Relaxed structures from a DFT study of an adlayer of N(CH3)2 on Al-terminated Al3Ti(110)

They can include metastable forms and reference structures, such as a clean host or a free molecule. Learned potentials proposed many of the starting structures, and made any amorphous part.

A slab (Al66C18H54N9Ti18), relaxed in rev-vdW-DF2 with the first 48 atoms held:
165
Lattice="10.842 0 0 -2.7105 12.9145 0 0 0 25" pbc="T T F"
Al 1.355 2.152 6
Al 4.066 2.152 6
Al 6.776 2.152 6
Al 9.487 2.152 6
Al -1.355 6.457 6
Al 1.355 6.457 6
Al 4.066 6.457 6
Al 6.776 6.457 6
Al -1.355 10.762 6
Al 1.355 10.762 6
Al 4.066 10.762 6
Al 6.776 10.762 6
Al 0 0 7.355
Ti 2.711 0 7.355
Al 5.421 0 7.355
Ti 8.132 0 7.355
Ti 0 4.305 7.355
Al 2.71 4.305 7.355
Ti 5.421 4.305 7.355
Al 8.132 4.305 7.355
Al 0 8.61 7.355
Ti 2.711 8.61 7.355
Al 5.421 8.61 7.355
Ti 8.131 8.61 7.355
Al 1.355 2.152 8.71
Al 4.066 2.152 8.71
Al 6.776 2.152 8.71
Al 9.487 2.152 8.71
Al -1.355 6.457 8.71
Al 1.355 6.457 8.71
Al 4.066 6.457 8.71
Al 6.776 6.457 8.71
Al -1.355 10.762 8.71
Al 1.355 10.762 8.71
Al 4.066 10.762 8.71
Al 6.776 10.762 8.71
Ti 0 0 10.066
Al 2.711 0 10.066
Ti 5.421 0 10.066
Al 8.132 0 10.066
Al 0 4.305 10.066
Ti 2.71 4.305 10.066
Al 5.421 4.305 10.066
Ti 8.132 4.305 10.066
Ti 0 8.61 10.066
Al 2.711 8.61 10.066
Ti 5.421 8.61 10.066
Al 8.131 8.61 10.066
Al 1.383 6.45 11.329
Al 1.335 2.149 11.379
Al 4.075 2.144 11.445
Al 6.82 2.17 11.39
Al 9.499 2.168 11.447
Al 6.756 6.463 11.394
Al -1.369 10.752 11.435
Al 1.318 10.762 11.371
Al 4.056 10.768 11.444
Al 6.794 10.759 11.358
Al -1.348 6.452 11.451
Al 4.055 6.456 11.46
Ti 2.696 0.049 12.703
Ti 5.438 4.254 12.71
Ti 8.115 8.544 12.708
Ti 2.699 8.691 12.71
Ti 5.43 12.857 12.693
Ti 0.025 4.346 12.786
Al 8.132 12.887 12.828
Al 2.737 4.235 12.914
Al 8.148 4.328 12.932
Al -0.017 8.636 12.914
Al 5.418 0.019 13.047
Al 5.401 8.6 12.962
Al 1.325 6.5 13.885
Al 1.396 2.057 14.03
Al 6.715 2.172 14.038
Al 1.404 10.773 14.021
Al 6.709 10.775 13.965
Al 6.847 6.456 14.089
Al 9.438 2.005 14.174
Al 4.154 6.366 14.186
Al -1.325 10.777 14.151
Al 4.09 10.793 14.443
Al 4.043 2.29 14.493
Al -1.297 6.671 14.462
H 0.607 4.356 14.876
H 9.746 4.194 15.443
N 2.593 6.648 15.373
N 8.008 10.608 15.44
N 0.084 2.369 15.513
N 0.116 10.979 15.547
N 7.984 2.014 15.567
C -0.079 3.83 15.602
N 5.542 6.295 15.647
H 3.35 8.639 15.569
H 2.233 0.118 15.655
H 5.856 4.205 15.669
H 1.608 8.512 15.706
H 8.156 12.646 15.741
H 7.09 8.726 15.789
H 5.918 12.901 15.76
H 2.867 4.649 15.922
H 1.225 12.786 15.944
H 6.926 0.19 16.037
C 2.544 8.007 15.959
H 8.822 8.685 15.981
H 7.984 4.047 16.078
H -0.199 8.989 16.138
C 0.24 12.343 16.125
C 7.896 0.673 16.201
H 5.196 8.318 16.153
C 7.942 9.307 16.152
N 4.096 10.732 16.342
N 3.962 2.315 16.387
C 5.608 5.011 16.371
C 2.521 5.582 16.382
H 7.62 6.19 16.442
N -1.194 6.633 16.376
C 8.067 11.747 16.358
H 5.888 1.553 16.629
C 8.021 3.077 16.582
H 0.231 4.209 16.585
C 5.378 7.359 16.647
C -0.003 9.959 16.604
H 2.092 11.227 16.553
H 2.017 3.02 16.727
H 6.089 10.246 16.704
H 4.662 4.747 16.847
H 1.515 5.427 16.766
C 0.07 1.75 16.868
H 0.901 1.055 16.997
H 0.751 7.233 16.952
H -1.912 11.698 17.032
H 7.172 11.835 16.984
H 9.982 1.218 17.077
C 8.458 6.339 17.123
H 2.647 7.98 17.055
C 5.032 1.855 17.226
H 8.933 3.038 17.193
H 6.362 5.055 17.168
H 3.156 5.814 17.247
H 7.835 9.462 17.238
H 0.897 9.874 17.224
C 5.188 10.506 17.244
C 2.968 11.052 17.165
H 0.069 12.325 17.214
H 8.065 0.745 17.288
C 2.894 2.679 17.274
H 7.17 3.013 17.268
H 4.527 7.146 17.311
H 6.26 7.448 17.297
H -0.838 10.181 17.284
C -0.193 6.91 17.375
H 0.18 2.529 17.637
H 4.731 0.98 17.847
H 8.567 5.429 17.756
H 8.202 7.161 17.829
H 3.14 11.964 17.781
H 2.597 1.833 17.932
H 2.747 10.238 17.896
H 5.392 11.393 17.888
H 5.353 2.637 17.953
H 3.2 3.495 17.974
H -0.002 6.027 18.031
H 4.969 9.677 17.957
H -0.537 7.713 18.069

A slab (Al66C18H54N9Ti18), relaxed in rev-vdW-DF2 with the first 48 atoms held:
165
Lattice="10.842 0 0 -2.7105 12.9145 0 0 0 25" pbc="T T F"
Al 1.355 2.152 6
Al 4.066 2.152 6
Al 6.776 2.152 6
Al 9.487 2.152 6
Al -1.355 6.457 6
Al 1.355 6.457 6
Al 4.066 6.457 6
Al 6.776 6.457 6
Al -1.355 10.762 6
Al 1.355 10.762 6
Al 4.066 10.762 6
Al 6.776 10.762 6
Al 0 0 7.355
Ti 2.711 0 7.355
Al 5.421 0 7.355
Ti 8.132 0 7.355
Ti 0 4.305 7.355
Al 2.71 4.305 7.355
Ti 5.421 4.305 7.355
Al 8.132 4.305 7.355
Al 0 8.61 7.355
Ti 2.711 8.61 7.355
Al 5.421 8.61 7.355
Ti 8.131 8.61 7.355
Al 1.355 2.152 8.71
Al 4.066 2.152 8.71
Al 6.776 2.152 8.71
Al 9.487 2.152 8.71
Al -1.355 6.457 8.71
Al 1.355 6.457 8.71
Al 4.066 6.457 8.71
Al 6.776 6.457 8.71
Al -1.355 10.762 8.71
Al 1.355 10.762 8.71
Al 4.066 10.762 8.71
Al 6.776 10.762 8.71
Ti 0 0 10.066
Al 2.711 0 10.066
Ti 5.421 0 10.066
Al 8.132 0 10.066
Al 0 4.305 10.066
Ti 2.71 4.305 10.066
Al 5.421 4.305 10.066
Ti 8.132 4.305 10.066
Ti 0 8.61 10.066
Al 2.711 8.61 10.066
Ti 5.421 8.61 10.066
Al 8.131 8.61 10.066
Al 1.33 2.134 11.367
Al 4.057 2.16 11.427
Al 6.8 2.182 11.393
Al 1.394 6.434 11.391
Al -1.35 6.46 11.447
Al 6.765 6.475 11.404
Al -1.345 10.741 11.387
Al 4.036 10.781 11.371
Al 6.768 10.762 11.445
Al 9.492 2.157 11.47
Al 4.09 6.456 11.464
Al 1.345 10.748 11.462
Ti 2.7 0.044 12.707
Ti 5.423 4.245 12.737
Ti 0.01 4.368 12.732
Ti 2.717 8.588 12.701
Ti 5.417 12.899 12.721
Ti 8.135 8.611 12.761
Al 5.416 0.108 12.877
Al 2.72 4.273 12.88
Al 8.134 4.355 12.899
Al 0.015 8.525 12.885
Al 5.413 8.677 12.895
Al 8.116 12.83 12.878
Al 1.361 2.096 13.993
Al -1.399 10.693 14.045
Al 4.113 10.863 13.996
Al 6.735 2.202 14.095
Al 1.364 6.428 14.125
Al 6.844 6.521 14.055
Al 9.449 2.17 14.227
Al 1.312 10.859 14.177
Al 4.035 6.499 14.261
Al 4.007 1.99 14.497
Al 6.772 10.764 14.479
Al -1.315 6.273 14.552
N 0.107 1.865 15.512
H 1.988 4.096 15.517
N 2.816 11.041 15.476
N 8.012 2.444 15.631
N 5.545 6.696 15.558
N -0.116 10.455 15.55
H 7.532 4.491 15.693
N 2.607 6.116 15.695
H 0.576 8.449 15.703
H 4.931 8.723 15.748
H 2.75 8.98 15.681
H 6.325 0.047 15.84
H 3.692 4.266 15.792
H -1.744 12.857 15.756
H -1.142 8.616 15.894
H 7.372 12.864 15.946
H -0.067 3.888 15.991
H 6.632 8.481 15.988
H 8.239 0.411 16.061
C 2.727 4.692 16.064
H 5.507 4.673 16.096
C -0.193 9.105 16.133
H 0.096 12.45 16.125
C 0.137 0.534 16.153
C 5.657 8.028 16.183
H 1.92 12.858 16.194
C 2.806 9.86 16.339
C 2.85 12.297 16.253
N 3.963 2.017 16.396
C 7.954 3.725 16.353
N -1.23 6.329 16.442
N 6.748 10.759 16.375
H 5.9 2.75 16.532
C 0.13 2.943 16.511
C 8.12 1.353 16.606
C 5.536 5.648 16.589
C -0.056 11.477 16.604
H 8.93 4.087 16.665
H 7.763 7.283 16.677
H 8.603 9.829 16.661
H 4.855 11.579 16.678
H 0.669 5.504 16.819
H 2.067 1.244 16.856
C 2.613 6.962 16.919
H 1.769 7.652 16.942
H 1.088 3.018 17.028
H 3.535 7.537 17.03
H 1.947 9.842 17.021
H 3.711 9.788 16.953
H 2.582 4.542 17.145
H 0.243 0.622 17.247
H 7.232 1.289 17.248
C 5.075 2.468 17.183
H 4.663 5.737 17.249
H 6.427 5.697 17.222
H -0.077 9.135 17.229
C 7.78 10.245 17.236
C 5.705 11.219 17.247
H -0.972 11.518 17.204
H 8.98 1.48 17.275
C 2.971 1.587 17.345
H 10.208 2.793 17.284
H 7.328 3.636 17.254
C -0.205 5.875 17.349
C 8.572 6.872 17.277
H 5.506 7.97 17.273
H 0.778 11.297 17.298
H 3.073 12.098 17.314
H 4.814 3.34 17.826
H 2.522 6.33 17.814
H 5.42 1.677 17.885
H 8.954 7.681 17.935
H 7.394 9.446 17.906
H 5.359 10.411 17.932
H 8.17 11.033 17.918
H 6.049 12.04 17.92
H 3.352 0.761 17.99
H -0.575 5.066 18.023
H 8.16 6.102 17.969
H 0.114 6.694 18.028
H 2.705 2.404 18.053

A slab (Al66C18H54N9Ti18), relaxed in rev-vdW-DF2 with the first 48 atoms held:
165
Lattice="10.842 0 0 -2.7105 12.9145 0 0 0 25" pbc="T T F"
Al 1.355 2.152 6
Al 4.066 2.152 6
Al 6.776 2.152 6
Al 9.487 2.152 6
Al -1.355 6.457 6
Al 1.355 6.457 6
Al 4.066 6.457 6
Al 6.776 6.457 6
Al -1.355 10.762 6
Al 1.355 10.762 6
Al 4.066 10.762 6
Al 6.776 10.762 6
Al 0 0 7.355
Ti 2.711 0 7.355
Al 5.421 0 7.355
Ti 8.132 0 7.355
Ti 0 4.305 7.355
Al 2.71 4.305 7.355
Ti 5.421 4.305 7.355
Al 8.132 4.305 7.355
Al 0 8.61 7.355
Ti 2.711 8.61 7.355
Al 5.421 8.61 7.355
Ti 8.131 8.61 7.355
Al 1.355 2.152 8.71
Al 4.066 2.152 8.71
Al 6.776 2.152 8.71
Al 9.487 2.152 8.71
Al -1.355 6.457 8.71
Al 1.355 6.457 8.71
Al 4.066 6.457 8.71
Al 6.776 6.457 8.71
Al -1.355 10.762 8.71
Al 1.355 10.762 8.71
Al 4.066 10.762 8.71
Al 6.776 10.762 8.71
Ti 0 0 10.066
Al 2.711 0 10.066
Ti 5.421 0 10.066
Al 8.132 0 10.066
Al 0 4.305 10.066
Ti 2.71 4.305 10.066
Al 5.421 4.305 10.066
Ti 8.132 4.305 10.066
Ti 0 8.61 10.066
Al 2.711 8.61 10.066
Ti 5.421 8.61 10.066
Al 8.131 8.61 10.066
Al 1.331 2.134 11.366
Al 4.057 2.159 11.428
Al 6.8 2.182 11.394
Al 1.394 6.434 11.391
Al -1.35 6.459 11.448
Al 6.765 6.474 11.405
Al -1.345 10.741 11.386
Al 4.037 10.781 11.372
Al 6.768 10.762 11.444
Al 9.492 2.156 11.47
Al 4.091 6.456 11.464
Al 1.345 10.747 11.462
Ti 2.7 0.041 12.706
Ti 5.423 4.244 12.737
Ti 0.011 4.367 12.732
Ti 2.718 8.587 12.701
Ti 5.417 12.899 12.722
Ti 8.136 8.61 12.76
Al 5.417 0.107 12.877
Al 2.72 4.271 12.878
Al 8.135 4.352 12.899
Al 0.017 8.523 12.884
Al 5.414 8.676 12.895
Al 8.116 12.827 12.877
Al 1.36 2.094 13.99
Al -1.397 10.692 14.045
Al 4.114 10.862 13.997
Al 6.733 2.202 14.099
Al 1.366 6.425 14.124
Al 6.848 6.52 14.055
Al 9.447 2.168 14.229
Al 1.314 10.858 14.178
Al 4.037 6.498 14.259
Al 4.003 1.978 14.501
Al 6.774 10.758 14.479
Al -1.313 6.264 14.556
N 0.107 1.861 15.509
H 1.994 4.092 15.515
N 2.817 11.038 15.477
N 8.012 2.442 15.635
N 5.548 6.693 15.556
N -0.114 10.45 15.551
H 7.56 4.495 15.7
N 2.61 6.113 15.692
H 0.578 8.444 15.7
H 4.937 8.721 15.747
H 2.753 8.976 15.678
H 6.324 0.044 15.843
H 3.699 4.265 15.779
H -1.74 12.855 15.757
H -1.141 8.611 15.89
H 7.374 12.858 15.932
H -0.071 3.883 15.993
H 6.637 8.475 15.991
H 8.241 0.408 16.063
C 0.136 0.529 16.148
C 2.735 4.688 16.059
H 5.517 4.669 16.092
C -0.192 9.099 16.131
H 0.098 12.444 16.13
C 5.66 8.024 16.183
H 1.92 12.852 16.203
C 2.808 9.855 16.337
C 2.852 12.292 16.258
N 3.956 2.008 16.4
C 7.955 3.719 16.364
N -1.225 6.321 16.447
N 6.751 10.753 16.375
H 5.893 2.741 16.527
C 0.136 2.938 16.509
C 8.121 1.35 16.609
C 5.541 5.644 16.586
C -0.056 11.471 16.606
H 8.929 4.063 16.703
H 7.769 7.278 16.683
H 8.604 9.819 16.662
H 4.859 11.576 16.676
H 0.675 5.495 16.822
H 2.062 1.231 16.873
C 2.616 6.957 16.918
H 1.773 7.647 16.941
H 1.099 3.017 17.016
H 3.538 7.532 17.03
H 1.948 9.835 17.019
H 3.713 9.782 16.952
H 2.598 4.536 17.14
H 0.232 0.615 17.243
C 5.07 2.461 17.182
H 7.308 3.633 17.25
H 4.667 5.729 17.245
H 6.432 5.696 17.22
H -0.077 9.127 17.227
C 7.781 10.237 17.236
C 5.707 11.215 17.247
H -0.972 11.511 17.205
H 7.234 1.285 17.252
H 8.982 1.477 17.276
H 10.223 2.783 17.29
C 8.579 6.865 17.282
H 5.506 7.965 17.272
H 0.777 11.289 17.301
H 3.08 12.09 17.317
C 2.969 1.577 17.355
C -0.199 5.866 17.353
H 4.812 3.335 17.824
H 2.525 6.324 17.812
H 5.419 1.672 17.885
H 8.962 7.675 17.941
H 7.394 9.439 17.906
H 5.36 10.406 17.93
H 8.172 11.024 17.92
H 6.052 12.034 17.919
H 3.355 0.753 18
H -0.569 5.059 18.027
H 8.166 6.096 17.974
H 0.122 6.685 18.031
H 2.704 2.395 18.063

A slab (Al66C20H60N10Ti18), relaxed in rev-vdW-DF2 with the first 48 atoms held:
174
Lattice="10.842 0 0 -2.7105 12.9145 0 0 0 25" pbc="T T F"
Al 1.355 2.152 6
Al 4.066 2.152 6
Al 6.776 2.152 6
Al 9.487 2.152 6
Al -1.355 6.457 6
Al 1.355 6.457 6
Al 4.066 6.457 6
Al 6.776 6.457 6
Al -1.355 10.762 6
Al 1.355 10.762 6
Al 4.066 10.762 6
Al 6.776 10.762 6
Al 0 0 7.355
Ti 2.711 0 7.355
Al 5.421 0 7.355
Ti 8.132 0 7.355
Ti 0 4.305 7.355
Al 2.71 4.305 7.355
Ti 5.421 4.305 7.355
Al 8.132 4.305 7.355
Al 0 8.61 7.355
Ti 2.711 8.61 7.355
Al 5.421 8.61 7.355
Ti 8.131 8.61 7.355
Al 1.355 2.152 8.71
Al 4.066 2.152 8.71
Al 6.776 2.152 8.71
Al 9.487 2.152 8.71
Al -1.355 6.457 8.71
Al 1.355 6.457 8.71
Al 4.066 6.457 8.71
Al 6.776 6.457 8.71
Al -1.355 10.762 8.71
Al 1.355 10.762 8.71
Al 4.066 10.762 8.71
Al 6.776 10.762 8.71
Ti 0 0 10.066
Al 2.711 0 10.066
Ti 5.421 0 10.066
Al 8.132 0 10.066
Al 0 4.305 10.066
Ti 2.71 4.305 10.066
Al 5.421 4.305 10.066
Ti 8.132 4.305 10.066
Ti 0 8.61 10.066
Al 2.711 8.61 10.066
Ti 5.421 8.61 10.066
Al 8.131 8.61 10.066
Al -1.358 10.72 11.317
Al 4.063 10.72 11.317
Al 1.337 10.718 11.414
Al 6.758 10.718 11.414
Al 4.053 2.159 11.529
Al 9.474 2.159 11.529
Al -1.341 6.498 11.459
Al 1.357 6.493 11.457
Al 4.08 6.498 11.46
Al 6.778 6.493 11.457
Al 1.353 2.137 11.596
Al 6.774 2.137 11.596
Ti 2.722 8.652 12.729
Ti 8.143 8.652 12.729
Al 2.708 12.709 12.727
Al 8.129 12.709 12.727
Ti -0.009 12.798 12.689
Ti 5.412 12.798 12.689
Ti -0.007 4.355 12.789
Al 2.707 4.384 12.758
Ti 5.414 4.355 12.789
Al 8.128 4.384 12.758
Al 0.03 8.656 12.853
Al 5.451 8.656 12.853
Al -1.342 10.696 13.899
Al 4.08 10.696 13.899
H 3.654 0.873 14.145
H 9.075 0.872 14.145
Al 1.295 6.546 14.28
Al 4.049 6.52 14.28
Al 6.716 6.546 14.28
Al 9.47 6.52 14.28
Al 1.414 10.79 14.356
Al 6.835 10.79 14.356
H 1.885 0.459 14.54
H 7.306 0.459 14.539
Al 1.256 3.099 14.668
Al 6.677 3.099 14.668
Al 4.212 3.224 14.767
Al 9.633 3.224 14.767
C 2.854 0.852 14.946
C 8.275 0.851 14.946
H -0.072 0.704 15.144
H 5.349 0.704 15.144
N 2.739 2.194 15.544
N 8.16 2.194 15.544
H 3.22 0.142 15.681
H 8.64 0.142 15.681
N 2.657 6.314 15.725
N 8.078 6.314 15.725
N -0.057 7.053 15.698
N 5.364 7.053 15.698
H -0.914 9.01 15.775
H 4.507 9.01 15.775
H 2.664 8.399 15.905
H 8.085 8.399 15.904
H 0.824 8.99 15.901
H 6.245 8.99 15.901
C 0.08 1.041 16.184
C 5.5 1.042 16.184
C -0.071 8.44 16.187
C 5.35 8.44 16.187
N 0.046 2.517 16.253
N 5.467 2.517 16.253
H 1.79 4.463 16.28
H 3.569 4.502 16.332
H 7.211 4.463 16.279
H 8.99 4.502 16.332
N 1.425 11.092 16.252
N 6.846 11.093 16.252
H -0.023 5.095 16.398
H 5.398 5.095 16.398
H 1.025 0.586 16.496
H 6.446 0.586 16.496
C 2.657 5.106 16.509
C 8.079 5.106 16.509
H -0.591 11.661 16.467
H 4.83 11.661 16.467
C 2.656 7.521 16.567
C 8.077 7.521 16.567
H -2.056 10.364 16.57
H 3.365 10.364 16.57
H 4.741 0.543 16.795
H 10.162 0.543 16.795
C -0.049 6.109 16.813
C 5.372 6.109 16.813
C 2.755 2.103 17.024
C 8.177 2.103 17.024
C 2.497 10.714 17.137
C 7.918 10.714 17.137
C 0.281 11.394 17.077
C 5.703 11.394 17.077
H 1.779 7.591 17.211
H 3.518 7.583 17.23
H 7.2 7.591 17.211
H 8.939 7.583 17.23
H -0.144 8.466 17.287
H 5.277 8.466 17.287
H 1.897 1.579 17.433
H 3.628 1.565 17.379
H 7.318 1.579 17.433
H 9.049 1.565 17.379
H 2.775 3.09 17.481
H 8.196 3.089 17.481
H -0.926 6.191 17.465
H 0.812 6.226 17.481
H 4.495 6.191 17.465
H 6.233 6.226 17.481
H 2.63 5.298 17.596
H 8.051 5.298 17.596
C 0.052 3.015 17.656
C 5.473 3.015 17.656
H -0.015 10.54 17.722
H 5.406 10.54 17.723
H 2.194 9.9 17.836
H 7.616 9.899 17.836
H 2.83 11.558 17.786
H 8.251 11.558 17.786
H 0.485 12.234 17.785
H 5.906 12.234 17.786
H 0.941 3.604 17.911
H 6.362 3.604 17.911
H 4.611 3.655 17.884
H 10.032 3.655 17.883
H 0.016 2.171 18.366
H 5.437 2.171 18.366

A slab (Al66C20H60N10Ti18), relaxed in rev-vdW-DF2 with the first 48 atoms held:
174
Lattice="10.842 0 0 -2.7105 12.9145 0 0 0 25" pbc="T T F"
Al 1.355 2.152 6
Al 4.066 2.152 6
Al 6.776 2.152 6
Al 9.487 2.152 6
Al -1.355 6.457 6
Al 1.355 6.457 6
Al 4.066 6.457 6
Al 6.776 6.457 6
Al -1.355 10.762 6
Al 1.355 10.762 6
Al 4.066 10.762 6
Al 6.776 10.762 6
Al 0 0 7.355
Ti 2.711 0 7.355
Al 5.421 0 7.355
Ti 8.132 0 7.355
Ti 0 4.305 7.355
Al 2.71 4.305 7.355
Ti 5.421 4.305 7.355
Al 8.132 4.305 7.355
Al 0 8.61 7.355
Ti 2.711 8.61 7.355
Al 5.421 8.61 7.355
Ti 8.131 8.61 7.355
Al 1.355 2.152 8.71
Al 4.066 2.152 8.71
Al 6.776 2.152 8.71
Al 9.487 2.152 8.71
Al -1.355 6.457 8.71
Al 1.355 6.457 8.71
Al 4.066 6.457 8.71
Al 6.776 6.457 8.71
Al -1.355 10.762 8.71
Al 1.355 10.762 8.71
Al 4.066 10.762 8.71
Al 6.776 10.762 8.71
Ti 0 0 10.066
Al 2.711 0 10.066
Ti 5.421 0 10.066
Al 8.132 0 10.066
Al 0 4.305 10.066
Ti 2.71 4.305 10.066
Al 5.421 4.305 10.066
Ti 8.132 4.305 10.066
Ti 0 8.61 10.066
Al 2.711 8.61 10.066
Ti 5.421 8.61 10.066
Al 8.131 8.61 10.066
Al -1.358 10.72 11.316
Al 4.064 10.72 11.316
Al 1.338 10.718 11.413
Al 6.759 10.718 11.414
Al 4.054 2.16 11.528
Al 9.475 2.159 11.528
Al -1.341 6.498 11.46
Al 1.357 6.492 11.457
Al 4.08 6.498 11.459
Al 6.778 6.492 11.457
Al 1.354 2.136 11.596
Al 6.774 2.136 11.596
Ti 2.723 8.653 12.729
Ti 8.144 8.652 12.729
Al 2.71 12.707 12.728
Al 8.131 12.709 12.728
Ti -0.008 12.798 12.689
Ti 5.413 12.798 12.689
Ti -0.006 4.354 12.789
Al 2.708 4.383 12.757
Ti 5.415 4.354 12.789
Al 8.129 4.382 12.757
Al 0.031 8.656 12.852
Al 5.452 8.656 12.852
Al -1.34 10.695 13.898
Al 4.082 10.696 13.899
H 3.657 0.874 14.142
H 9.076 0.879 14.141
Al 1.296 6.544 14.279
Al 4.051 6.518 14.278
Al 6.717 6.544 14.279
Al 9.473 6.517 14.279
Al 1.415 10.788 14.354
Al 6.837 10.791 14.355
H 1.89 0.452 14.542
H 7.309 0.46 14.54
Al 1.256 3.092 14.665
Al 6.677 3.1 14.669
Al 4.212 3.223 14.766
Al 9.634 3.225 14.768
C 2.859 0.849 14.945
C 8.278 0.854 14.944
H -0.07 0.702 15.143
H 5.351 0.705 15.145
N 2.741 2.191 15.543
N 8.161 2.195 15.544
H 3.231 0.14 15.678
H 8.647 0.143 15.678
N 2.659 6.313 15.722
N 8.08 6.313 15.723
N -0.055 7.053 15.697
N 5.366 7.052 15.697
H -0.912 9.01 15.773
H 4.509 9.009 15.772
H 2.667 8.398 15.9
H 8.088 8.398 15.9
H 0.826 8.989 15.899
H 6.247 8.989 15.896
C 0.082 1.04 16.183
C 5.505 1.042 16.184
C -0.069 8.44 16.186
C 5.353 8.44 16.184
N 0.048 2.516 16.251
N 5.468 2.518 16.253
H 1.793 4.462 16.276
H 3.572 4.503 16.331
H 7.214 4.463 16.28
H 8.993 4.503 16.333
N 1.427 11.094 16.25
N 6.847 11.094 16.251
H -0.019 5.095 16.398
H 5.402 5.095 16.398
H 1.028 0.585 16.497
H 6.452 0.589 16.494
C 2.659 5.105 16.507
C 8.081 5.106 16.509
H -0.59 11.661 16.465
H 4.832 11.663 16.464
C 2.659 7.521 16.563
C 8.079 7.521 16.563
H -2.056 10.363 16.568
H 3.367 10.365 16.567
H 4.747 0.543 16.797
H 10.164 0.541 16.794
C -0.046 6.109 16.812
C 5.375 6.109 16.812
C 2.758 2.101 17.023
C 8.179 2.104 17.024
C 2.499 10.714 17.136
C 7.919 10.713 17.136
C 0.283 11.394 17.075
C 5.704 11.396 17.075
H 1.782 7.592 17.206
H 3.521 7.583 17.226
H 7.202 7.593 17.207
H 8.942 7.583 17.227
H -0.143 8.466 17.285
H 5.28 8.466 17.284
H 1.899 1.578 17.433
H 3.63 1.562 17.378
H 7.321 1.58 17.434
H 9.052 1.566 17.378
H 2.78 3.087 17.48
H 8.2 3.09 17.482
H -0.923 6.191 17.465
H 0.815 6.227 17.481
H 4.498 6.19 17.464
H 6.236 6.227 17.48
H 2.631 5.298 17.594
H 8.053 5.3 17.596
C 0.056 3.014 17.654
C 5.474 3.015 17.657
H -0.013 10.539 17.72
H 5.406 10.542 17.721
H 2.196 9.899 17.833
H 7.615 9.898 17.834
H 2.832 11.557 17.785
H 8.252 11.556 17.786
H 0.486 12.233 17.784
H 5.907 12.236 17.783
H 0.946 3.602 17.908
H 6.365 3.603 17.913
H 4.613 3.657 17.884
H 10.037 3.655 17.883
H 0.02 2.17 18.364
H 5.437 2.171 18.366
